Relaxed structures from a DFT study of these cases:
- an In vacancy with added H near the interface of amorphous Al2O3 on amorphous In3GaZn2O8
- an In vacancy near the interface of amorphous Al2O3 on amorphous In3GaZn2O8

They can include metastable forms and reference structures, such as a clean host or a free molecule. Learned potentials proposed many of the starting structures, and made any amorphous part.

A periodic cell (Al52Ga10HIn29O158Zn20), relaxed in r2SCAN:
270
Lattice="11 0 0 0 11 0 0 0 26.1985" pbc="T T T"
O 0.363 10.136 0.207
In 8.302 3.506 0.308
O 7.523 9.451 0.256
In 2.54 3.762 0.622
O 5.58 7.114 0.629
Zn 6.892 0.206 0.841
Zn 3.554 0.397 0.781
O 9.26 5.183 0.997
Ga 5.734 5.225 1.069
In 3.5 7.468 1.104
In 9.399 9.172 1.093
O 5.952 3.178 1.169
O 1.35 7.785 1.182
O 3.854 5.218 1.44
In 0.109 6.079 1.422
Zn 0.042 2.479 1.588
O 9.171 2.272 1.708
O 3.285 9.722 1.738
O 3.29 2.08 1.938
Zn 1.345 9.765 1.958
O 1.042 4.001 2.294
O 9.44 7.523 2.403
O 5.849 0.144 2.477
O 0.868 0.841 2.571
O 8.838 10.582 2.56
Zn 8.466 5.751 2.676
In 5.314 2.157 2.842
O 6.538 5.623 2.785
O 3.956 7.305 3.169
Zn 4.093 5.218 3.435
Ga 10.317 0.153 3.492
Ga 2.328 1.595 3.494
Zn 8.845 2.8 3.505
O 0.578 6.548 3.615
O 0.228 9.491 3.627
In 4.29 9.52 3.567
O 7.154 2.035 3.981
O 9.436 4.557 4.03
Ga 10.203 7.771 4.096
O 6.149 8.978 4.248
In 7.263 10.754 4.159
O 3.593 0.459 4.288
O 4.714 3.581 4.264
In 0.651 4.47 4.332
Zn 2.324 7.166 4.286
In 6.401 6.924 4.548
O 10.066 1.592 4.574
O 2.639 5.327 4.848
O 1.784 2.62 4.934
O 8.537 7.172 4.992
O 2.897 8.804 5.186
Zn 1.134 9.566 5.391
O 8.906 10.232 5.5
In 6.327 2.965 5.675
O 6.85 5.082 5.814
O 10.848 8.134 5.889
O 6.396 0.557 6.027
Zn 4.351 0.57 6.065
In 8.973 5.075 6.059
O 5.001 6.941 6.125
In 3.183 3.939 6.221
O 0.119 4.903 6.334
In 9.206 1.098 6.412
Zn 1.182 1.658 6.573
O 4.553 2.422 6.686
O 8.155 3.01 6.772
In 8.892 8.464 6.769
O 1.167 10.725 6.897
Zn 0.395 6.633 7.091
In 3.848 8.31 7.064
Zn 5.782 5.681 7.35
O 10.586 2.079 7.564
O 4.33 10.323 7.599
O 9.363 6.497 7.657
O 2.164 2.867 7.784
O 7.158 8.782 7.812
O 1.784 7.846 7.893
In 6.472 10.789 8.014
O 4.201 4.773 8.116
O 8.457 0.494 8.344
Ga 0.996 9.558 8.283
In 8.057 2.568 8.831
In 4.073 2.668 8.776
O 10.243 9.252 8.851
O 6.087 1.84 8.967
In 0.452 3.13 9.11
O 6.576 5.875 9.14
Zn 8.623 5.671 9.238
O 4.373 7.971 9.163
O 9.408 3.936 9.681
In 6.577 8.014 9.684
In 4.068 10.07 9.823
Zn 2.28 7.561 9.857
O 1.924 9.742 9.906
O 3.505 1.072 10.035
In 9.428 0.049 10.137
O 6.156 10.068 10.135
In 4.671 5.532 10.16
O 10.956 1.412 10.357
O 1.922 3.802 10.411
O 8.547 7.274 10.401
Ga 10.189 8.11 10.374
Zn 1.682 0.643 10.637
O 0.498 6.896 10.551
O 4.707 3.474 10.737
O 8.057 1.625 10.876
Zn 6.04 1.897 10.963
O 3.133 6.457 11.152
O 9.947 9.587 11.53
O 6.061 6.806 11.621
Ga 3.124 2.973 11.704
In 1.414 5.387 11.845
In 9.317 2.901 11.881
Zn 8.022 6.381 12.086
O 4.036 9.524 12.192
O 2.222 1.459 12.34
H 4.45 8.614 12.329
O 10.944 3.936 12.417
O 8.043 4.541 12.507
O 5.318 1.589 12.74
O 3.018 4.304 12.929
O 5.441 7.277 12.891
Zn 5.306 10.743 13.025
O 10.069 1.393 13.305
O 8.488 7.852 13.271
Ga 9.868 9.105 13.324
Zn 3.926 5.833 13.549
Ga 0.908 1.463 13.612
O 0.542 8.417 13.667
In 2.447 9.348 13.655
O 0.847 5.7 13.963
O 2.978 7.421 14.147
Al 0.014 4.212 14.152
Al 7.721 4.341 14.233
Ga 5.817 2.458 14.286
O 7.682 2.525 14.409
O 5.798 4.31 14.379
In 6.91 8.159 14.531
O 1.416 10.938 14.511
O 6.224 10.179 14.56
O 0.923 2.863 14.794
Al 0.884 7.135 14.894
O 9.432 10.03 14.853
O 9.471 4.535 14.952
In 9.118 1.145 15.206
O 7.42 5.871 15.265
O 10.216 7.299 15.73
O 5.201 1.555 15.821
O 3.889 5.697 15.803
O 3.046 9.342 15.752
Al 5.65 5.506 15.899
O 5.508 7.479 15.916
Al 9.065 5.988 15.984
Al 3.521 7.55 15.967
Al 6.084 10.97 16.163
Al 9.706 8.954 16.262
Al 1.781 10.475 16.252
O 1.799 6.83 16.37
O 2.899 3.421 16.474
O 8.011 8.422 16.541
Al 1.2 2.616 16.581
O 7.715 0.434 16.696
O 10.319 2.045 16.719
Al 2.361 5.117 16.678
O 1.96 1.064 16.908
O 0.253 9.679 16.93
Al 4.462 2.808 16.959
O 5.705 4.124 17.119
O 0.551 4.278 17.1
O 5.47 9.763 17.302
Al 9.732 3.549 17.479
O 8.884 5.136 17.505
Al 6.489 8.103 17.454
O 7.97 2.896 17.853
O 3.822 7.722 17.878
O 6.664 6.346 18.027
Al 7.199 4.531 18.088
Al 7.843 1.212 18.3
Al 4.085 9.38 18.328
O 2.567 10.208 18.254
O 4.184 1.916 18.432
O 2.512 5.263 18.457
Al 2.486 1.071 18.723
Al 0.796 9.577 18.672
O 1.371 2.531 18.815
Al 2.657 6.926 18.934
Al 1.07 4.353 19.081
O 6.435 0.552 19.171
O 1.283 7.967 19.194
O 6.784 8.534 19.213
O 9.27 0.847 19.327
O 10.13 3.46 19.265
O 10.112 9.061 19.289
O 10.988 5.715 19.517
O 0.738 0.172 19.573
Al 10.832 1.82 19.553
Al 7.191 6.82 19.704
O 7.476 4.7 19.894
Al 10.628 7.415 19.949
Al 5.029 1.496 19.955
Al 9.38 5.016 20.046
O 8.887 6.797 20.113
O 4.51 9.358 20.135
Al 6.359 9.968 20.277
Al 9.443 10.337 20.262
O 3.305 0.86 20.425
O 3.408 6.774 20.53
O 5.852 2.818 20.936
O 1.822 4.285 20.889
O 5.906 6.386 20.88
O 7.94 10.187 21.086
O 0.397 1.886 21.292
Al 6.099 4.633 21.287
Al 4.794 7.756 21.274
O 5.529 0.343 21.41
Al 0.917 0.173 21.464
Al 3.755 10.449 21.502
Al 2.928 5.477 21.612
O 2.037 9.809 21.57
O 0.124 7.414 21.663
O 9.751 4.653 21.755
O 10.371 10.397 21.752
O 6.145 8.753 21.962
Al 1.364 3.074 22.083
O 4.341 4.559 22.195
Al 6.401 1.69 22.259
Al 1.682 8.138 22.402
Al 0.139 5.747 22.571
O 3.617 8.277 22.578
O 8.096 2.135 22.696
Al 7.544 9.489 22.654
O 7.132 4.765 22.82
O 1.919 6.306 22.792
Al 8.689 3.861 22.917
O 2.759 2.379 22.98
O 0.691 4.053 23.324
O 3.936 10.878 23.333
Al 10.446 9.978 23.448
O 0.97 0.409 23.46
Al 4.11 3.392 23.511
O 8.978 8.851 23.484
O 7.009 10.965 23.642
O 5.549 2.353 23.688
Al 2.612 0.856 23.89
O 0.739 8.795 23.883
O 10.136 5.946 24.014
O 4.999 6.396 24.091
Al 8.323 1.202 24.237
Al 6.542 5.704 24.23
Al 4.114 7.854 24.203
Al 5.356 10.734 24.388
Al 9.292 7.366 24.482
O 9.774 0.273 24.583
O 9.272 3.496 24.56
O 7.573 7.049 24.837
O 5.358 9.031 24.829
Al 10.967 4.092 24.912
O 3.987 3.391 25.294
Al 0.464 0.706 25.356
O 2.804 8.037 25.355
O 2.294 0.755 25.578
Al 5.654 2.576 25.609
O 6.565 4.552 25.578
Al 1.011 8.447 25.65
O 7.419 1.744 25.661
O 5.149 0.735 25.846
O 0.342 2.449 25.82
Al 6.545 8.152 25.82
O 10.242 7.847 25.878
O 1.042 5.029 25.992

A periodic cell (Al52Ga10HIn29O158Zn20), relaxed in r2SCAN:
270
Lattice="11 0 0 0 11 0 0 0 26.1985" pbc="T T T"
O 0.364 10.138 0.21
In 8.307 3.51 0.305
O 7.522 9.453 0.256
In 2.541 3.765 0.619
O 5.583 7.118 0.634
Zn 6.888 0.204 0.846
Zn 3.557 0.397 0.785
O 9.259 5.188 1.004
Ga 5.736 5.229 1.066
In 3.503 7.474 1.11
In 9.398 9.173 1.094
O 5.954 3.182 1.169
O 1.352 7.789 1.185
O 3.855 5.222 1.44
In 0.108 6.085 1.423
Zn 0.042 2.49 1.588
O 9.171 2.279 1.715
O 3.283 9.726 1.751
O 3.289 2.08 1.948
Zn 1.343 9.765 1.961
O 1.041 4.013 2.296
O 9.438 7.529 2.41
O 5.841 0.155 2.482
O 0.864 0.851 2.57
O 8.831 10.584 2.562
Zn 8.458 5.759 2.678
In 5.317 2.166 2.84
O 6.531 5.624 2.79
O 3.948 7.307 3.18
Zn 4.09 5.219 3.43
Ga 10.313 0.163 3.481
Ga 2.325 1.595 3.502
Zn 8.838 2.8 3.511
O 0.577 6.561 3.625
O 0.223 9.501 3.631
In 4.274 9.52 3.589
O 7.15 2.029 4
O 9.427 4.56 4.032
Ga 10.197 7.779 4.106
O 6.148 8.976 4.222
In 7.249 10.753 4.165
O 3.561 0.446 4.318
O 4.707 3.58 4.265
In 0.642 4.482 4.33
Zn 2.322 7.174 4.309
O 10.057 1.588 4.58
In 6.388 6.933 4.552
O 2.64 5.332 4.846
O 1.773 2.626 4.937
O 8.528 7.175 5.001
O 2.901 8.802 5.223
Zn 1.136 9.571 5.388
O 8.875 10.229 5.518
In 6.308 2.965 5.679
O 6.834 5.087 5.808
O 10.84 8.146 5.899
O 6.343 0.529 6.037
Zn 4.313 0.546 6.103
In 8.964 5.085 6.056
In 3.161 3.939 6.216
O 5.014 7 6.162
O 0.115 4.913 6.33
In 9.192 1.095 6.414
Zn 1.174 1.663 6.575
O 4.53 2.42 6.682
O 8.134 3.009 6.777
In 8.877 8.465 6.786
O 1.167 10.731 6.894
Zn 0.398 6.641 7.098
In 3.828 8.321 7.137
Zn 5.789 5.707 7.343
O 10.575 2.068 7.565
O 9.362 6.498 7.659
O 4.286 10.338 7.702
O 2.149 2.886 7.797
O 7.146 8.772 7.849
O 1.782 7.841 7.925
In 6.438 10.775 8.031
O 4.198 4.791 8.104
O 8.424 0.499 8.339
Ga 0.995 9.552 8.271
In 8.04 2.572 8.837
In 4.087 2.694 8.757
O 10.233 9.255 8.833
O 6.064 1.849 8.995
In 0.435 3.103 9.119
O 6.58 5.899 9.129
Zn 8.613 5.671 9.232
O 4.316 7.921 9.265
O 9.403 3.936 9.678
In 6.569 8.029 9.738
O 1.904 9.768 9.894
Zn 2.351 7.616 9.965
In 4.049 10.144 9.997
In 9.395 0.042 10.123
O 3.424 1.222 10.12
In 4.675 5.569 10.121
O 6.151 10.081 10.135
O 10.917 1.411 10.37
O 1.887 3.821 10.447
O 8.568 7.262 10.409
Ga 10.191 8.125 10.361
O 0.544 6.944 10.533
Zn 1.606 0.566 10.722
O 4.697 3.531 10.742
O 8.04 1.619 10.871
Zn 6.039 1.914 10.995
O 3.129 6.341 11.297
O 9.946 9.596 11.517
Ga 3.123 2.832 11.567
O 6.082 6.762 11.613
In 1.286 5.379 11.788
In 9.287 2.867 11.908
Zn 8.039 6.354 12.096
O 3.821 9.844 12.109
O 2.13 1.483 12.362
O 10.889 3.95 12.43
O 8.037 4.517 12.517
O 5.313 1.571 12.741
O 5.55 7.142 12.949
O 3.132 4.164 12.993
Zn 5.202 10.677 13.047
O 10.053 1.396 13.331
Zn 3.887 6.05 13.259
O 8.494 7.844 13.254
Ga 9.884 9.082 13.314
O 0.56 8.39 13.59
In 2.478 9.368 13.58
Ga 0.871 1.423 13.663
H 2.79 3.823 13.836
O 0.925 5.645 13.935
Al 10.993 4.212 14.17
Al 7.718 4.321 14.247
O 2.902 7.419 14.154
Ga 5.847 2.409 14.276
O 7.71 2.496 14.396
O 5.82 4.25 14.39
In 6.91 8.156 14.51
O 6.239 10.186 14.546
O 1.372 10.9 14.525
O 0.994 2.896 14.765
Al 0.967 7.128 14.832
O 9.441 10.004 14.846
O 9.47 4.539 14.969
In 9.106 1.107 15.222
O 7.414 5.856 15.255
O 10.257 7.281 15.663
O 3.074 9.339 15.722
O 5.216 1.543 15.828
Al 5.624 5.474 15.825
O 3.876 5.696 15.791
O 5.515 7.467 15.901
Al 9.051 6.027 15.981
Al 3.527 7.54 15.96
Al 9.746 8.917 16.238
Al 1.799 10.453 16.239
Al 6.087 10.955 16.156
O 2.919 3.421 16.445
O 1.798 6.83 16.369
O 8.056 8.346 16.532
Al 1.218 2.614 16.582
O 7.718 0.412 16.706
O 10.339 2.061 16.678
Al 2.374 5.125 16.682
O 1.973 1.054 16.89
O 0.27 9.658 16.927
Al 4.484 2.812 16.954
O 5.709 4.138 17.111
O 0.569 4.278 17.085
O 5.492 9.743 17.297
Al 6.511 8.081 17.445
Al 9.742 3.563 17.452
O 8.897 5.153 17.499
O 7.982 2.902 17.828
O 3.829 7.715 17.872
Al 7.205 4.549 18.076
O 6.681 6.352 18.053
O 2.584 10.201 18.242
Al 7.847 1.221 18.296
Al 4.101 9.37 18.321
O 4.19 1.924 18.427
O 2.521 5.256 18.459
Al 2.498 1.063 18.708
Al 0.808 9.569 18.666
O 1.381 2.528 18.791
Al 2.668 6.922 18.932
Al 1.074 4.351 19.076
O 6.439 0.562 19.169
O 10.145 3.461 19.244
O 1.296 7.963 19.201
O 6.807 8.546 19.208
O 9.28 0.849 19.315
O 10.125 9.059 19.293
Al 10.843 1.819 19.539
O 10.995 5.714 19.516
O 0.751 0.171 19.559
Al 7.207 6.836 19.714
O 7.49 4.686 19.892
Al 5.032 1.501 19.951
Al 9.386 5.012 20.04
Al 10.638 7.414 19.952
O 8.899 6.795 20.126
O 4.521 9.356 20.131
Al 6.368 9.973 20.271
Al 9.449 10.338 20.255
O 3.312 0.858 20.416
O 3.423 6.769 20.527
O 5.856 2.819 20.937
O 1.83 4.281 20.885
O 5.923 6.389 20.886
O 7.948 10.199 21.085
O 0.41 1.886 21.278
Al 6.115 4.633 21.28
Al 4.804 7.756 21.273
Al 0.928 0.173 21.45
O 5.534 0.344 21.408
Al 3.765 10.451 21.497
Al 2.938 5.474 21.607
O 2.047 9.809 21.569
O 9.761 4.645 21.75
O 0.133 7.414 21.665
O 10.381 10.401 21.744
O 6.154 8.755 21.96
Al 1.37 3.072 22.08
O 4.35 4.56 22.196
Al 6.404 1.692 22.258
Al 1.691 8.137 22.401
Al 0.147 5.745 22.566
O 3.625 8.274 22.578
O 8.101 2.134 22.699
Al 7.552 9.493 22.651
O 7.141 4.764 22.819
O 1.928 6.303 22.788
Al 8.697 3.859 22.914
O 2.765 2.377 22.978
O 0.698 4.051 23.322
O 3.941 10.878 23.331
Al 10.458 9.986 23.442
O 0.973 0.411 23.46
Al 4.115 3.392 23.509
O 8.988 8.856 23.48
O 7.013 10.963 23.644
O 5.554 2.352 23.689
Al 2.615 0.854 23.888
O 0.746 8.798 23.883
O 10.145 5.949 24.01
O 5.006 6.397 24.099
Al 8.323 1.198 24.239
Al 6.55 5.705 24.227
Al 4.118 7.852 24.204
Al 5.359 10.733 24.387
Al 9.3 7.371 24.477
O 9.778 0.276 24.583
O 9.278 3.503 24.561
O 7.58 7.052 24.834
O 5.359 9.031 24.831
Al 10.973 4.097 24.909
O 3.991 3.391 25.295
Al 0.468 0.709 25.356
O 2.808 8.038 25.36
O 2.299 0.754 25.578
Al 5.657 2.575 25.608
O 6.571 4.556 25.579
Al 1.015 8.45 25.65
O 7.423 1.746 25.663
O 5.152 0.734 25.848
O 0.348 2.453 25.823
Al 6.548 8.151 25.818
O 10.245 7.848 25.88
O 1.043 5.033 25.994

A periodic cell (Al52Ga10HIn29O158Zn20), relaxed in r2SCAN:
270
Lattice="11 0 0 0 11 0 0 0 26.1985" pbc="T T T"
O 0.369 10.134 0.211
In 8.319 3.504 0.298
O 7.528 9.443 0.258
In 2.548 3.764 0.608
O 5.595 7.11 0.64
Zn 6.883 0.195 0.832
Zn 3.558 0.395 0.78
O 9.269 5.181 1.009
Ga 5.744 5.22 1.067
In 3.514 7.467 1.111
In 9.405 9.169 1.091
O 5.958 3.177 1.163
O 1.361 7.784 1.192
O 3.861 5.217 1.44
In 0.118 6.08 1.428
Zn 0.054 2.507 1.573
O 9.187 2.276 1.71
O 3.29 9.722 1.745
O 3.292 2.084 1.937
Zn 1.351 9.759 1.957
O 1.049 4.023 2.3
O 9.44 7.529 2.416
O 5.842 0.144 2.477
O 0.872 0.86 2.554
O 8.838 10.582 2.559
Zn 8.462 5.759 2.674
In 5.32 2.16 2.83
O 6.538 5.615 2.794
O 3.964 7.301 3.183
Zn 4.087 5.205 3.43
Ga 10.326 0.178 3.457
Ga 2.324 1.611 3.492
Zn 8.85 2.812 3.5
O 0.582 6.565 3.637
O 0.223 9.508 3.627
In 4.288 9.527 3.578
O 7.162 2.04 3.971
O 9.434 4.566 4.038
Ga 10.197 7.781 4.109
In 7.262 10.755 4.143
O 6.151 8.979 4.244
O 3.554 0.451 4.3
O 4.702 3.565 4.259
In 0.646 4.485 4.338
Zn 2.335 7.172 4.306
O 10.064 1.588 4.573
In 6.385 6.927 4.551
O 1.771 2.63 4.934
O 2.645 5.331 4.856
O 8.527 7.179 5.012
O 2.916 8.806 5.212
Zn 1.147 9.57 5.37
O 8.854 10.235 5.539
In 6.312 2.958 5.66
O 6.829 5.076 5.807
O 10.841 8.153 5.903
O 6.333 0.566 5.978
Zn 4.287 0.586 6.08
In 8.954 5.088 6.06
In 3.164 3.948 6.239
O 5.033 6.984 6.177
O 0.105 4.906 6.345
In 9.202 1.108 6.407
Zn 1.167 1.664 6.572
O 4.543 2.435 6.7
O 8.135 3.001 6.781
In 8.874 8.472 6.793
O 1.183 10.73 6.874
Zn 0.387 6.642 7.091
In 3.869 8.349 7.109
Zn 5.759 5.647 7.35
O 10.58 2.023 7.607
O 9.341 6.5 7.667
O 4.333 10.36 7.659
O 2.138 2.878 7.781
O 1.8 7.852 7.895
O 7.148 8.812 7.878
In 6.439 10.809 7.939
O 4.169 4.781 8.128
Ga 0.983 9.561 8.248
O 8.413 0.489 8.332
In 8.015 2.555 8.845
In 4.048 2.663 8.784
O 10.216 9.245 8.807
O 6.058 1.806 9.018
In 0.441 3.141 9.12
O 6.56 5.804 9.139
Zn 8.633 5.636 9.247
O 4.449 8.071 9.217
O 9.385 3.901 9.679
In 6.582 7.907 9.682
Zn 2.191 7.594 9.872
O 1.837 9.74 9.896
O 3.459 1.076 9.995
In 3.995 10.065 9.985
In 9.503 0.058 10.058
In 4.626 5.539 10.183
O 6.231 10.039 10.206
O 10.959 1.441 10.39
O 1.909 3.849 10.397
O 8.519 7.24 10.403
Ga 10.142 8.114 10.36
O 0.427 6.876 10.518
Zn 1.682 0.64 10.69
O 4.675 3.49 10.745
H 6.733 10.595 10.818
O 8.033 1.564 10.888
Zn 6.035 2.05 11.041
O 3.076 6.493 11.109
O 9.884 9.591 11.493
O 6.051 6.72 11.64
Ga 3.078 3.027 11.717
In 9.316 2.838 11.911
In 1.376 5.418 11.855
Zn 8.014 6.339 12.118
O 3.835 9.864 12.106
O 2.195 1.533 12.34
O 10.931 3.918 12.411
O 8.042 4.493 12.518
O 5.35 1.595 12.777
O 3.01 4.374 12.914
O 5.519 7.101 12.981
O 8.475 7.857 13.24
Zn 5.096 10.742 13.154
O 10.081 1.364 13.318
Ga 9.87 9.098 13.304
Zn 3.96 5.871 13.542
Ga 0.918 1.45 13.638
O 0.542 8.412 13.603
In 2.479 9.316 13.55
O 0.799 5.702 13.938
Al 0.009 4.199 14.149
O 2.89 7.387 14.156
Ga 5.853 2.433 14.321
Al 7.736 4.321 14.258
O 7.717 2.502 14.427
O 5.827 4.276 14.412
In 6.897 8.162 14.509
O 1.427 10.91 14.478
O 6.21 10.19 14.566
O 0.928 2.864 14.804
O 9.435 10.015 14.838
Al 0.942 7.144 14.852
O 9.48 4.513 14.974
In 9.137 1.12 15.224
O 7.44 5.86 15.274
O 10.241 7.296 15.7
O 3.069 9.33 15.716
O 3.9 5.693 15.791
O 5.218 1.544 15.851
Al 5.662 5.497 15.888
O 5.516 7.472 15.91
Al 9.086 5.993 15.984
Al 3.518 7.545 15.962
Al 9.725 8.936 16.241
Al 1.797 10.459 16.199
Al 6.098 10.958 16.177
O 1.8 6.813 16.373
O 2.911 3.413 16.476
O 8.027 8.408 16.53
Al 1.214 2.603 16.591
O 7.73 0.418 16.709
O 10.334 2.031 16.734
Al 2.374 5.11 16.674
O 1.975 1.041 16.889
O 0.271 9.669 16.908
Al 4.474 2.809 16.968
O 5.71 4.129 17.134
O 0.562 4.268 17.107
O 5.487 9.748 17.312
Al 6.509 8.095 17.447
Al 9.747 3.55 17.47
O 8.905 5.142 17.513
O 7.983 2.897 17.846
O 3.828 7.712 17.872
O 6.681 6.347 18.033
Al 7.214 4.535 18.086
Al 7.855 1.214 18.302
Al 4.098 9.366 18.329
O 2.586 10.196 18.256
O 4.189 1.912 18.436
O 2.526 5.251 18.455
Al 0.811 9.569 18.647
Al 2.499 1.052 18.708
O 1.384 2.516 18.797
Al 2.663 6.917 18.925
Al 1.08 4.343 19.07
O 6.445 0.554 19.175
O 1.293 7.962 19.19
O 6.804 8.535 19.213
O 9.278 0.844 19.331
O 10.146 3.455 19.262
O 10.124 9.056 19.278
Al 10.844 1.811 19.539
O 0.006 5.708 19.526
O 0.748 0.161 19.558
Al 7.207 6.823 19.705
O 7.49 4.692 19.896
Al 10.642 7.413 19.944
Al 5.034 1.491 19.955
Al 9.393 5.011 20.041
O 8.902 6.793 20.115
O 4.526 9.35 20.138
Al 6.373 9.966 20.273
Al 9.455 10.328 20.256
O 3.311 0.85 20.426
O 3.42 6.769 20.523
O 5.859 2.815 20.935
O 1.84 4.27 20.88
O 5.92 6.383 20.88
O 7.954 10.182 21.088
O 0.414 1.875 21.281
Al 6.113 4.63 21.279
Al 4.805 7.752 21.27
Al 0.933 0.163 21.441
O 5.54 0.338 21.414
Al 3.767 10.444 21.5
Al 2.94 5.469 21.599
O 2.051 9.801 21.574
O 0.134 7.413 21.662
O 10.387 10.389 21.744
O 9.757 4.651 21.756
O 6.156 8.744 21.969
Al 1.377 3.064 22.075
O 4.353 4.557 22.194
Al 6.407 1.69 22.254
Al 1.694 8.129 22.399
Al 0.152 5.742 22.557
O 3.629 8.264 22.581
O 8.104 2.123 22.702
Al 7.56 9.477 22.652
O 7.141 4.756 22.817
O 1.931 6.297 22.781
Al 8.696 3.849 22.911
O 2.77 2.369 22.979
O 0.704 4.047 23.313
O 3.942 10.869 23.335
Al 10.469 9.98 23.443
O 0.973 0.401 23.466
Al 4.119 3.386 23.505
O 8.998 8.848 23.485
O 7.019 10.945 23.65
O 5.559 2.346 23.687
Al 2.617 0.847 23.887
O 0.752 8.787 23.886
O 10.172 5.946 24.02
O 5.013 6.388 24.109
Al 8.321 1.177 24.236
Al 6.558 5.697 24.227
Al 4.122 7.843 24.205
Al 5.362 10.722 24.385
Al 9.313 7.363 24.479
O 9.781 0.268 24.586
O 9.281 3.516 24.559
O 7.591 7.043 24.833
O 5.362 9.022 24.837
Al 10.975 4.118 24.897
O 4 3.39 25.29
Al 0.47 0.71 25.354
O 2.814 8.027 25.363
O 2.301 0.755 25.578
Al 5.664 2.572 25.603
O 6.581 4.549 25.579
O 7.429 1.74 25.661
Al 1.022 8.441 25.651
O 5.157 0.728 25.845
O 0.352 2.459 25.813
Al 6.555 8.141 25.816
O 10.254 7.839 25.887
O 1.052 5.035 25.993
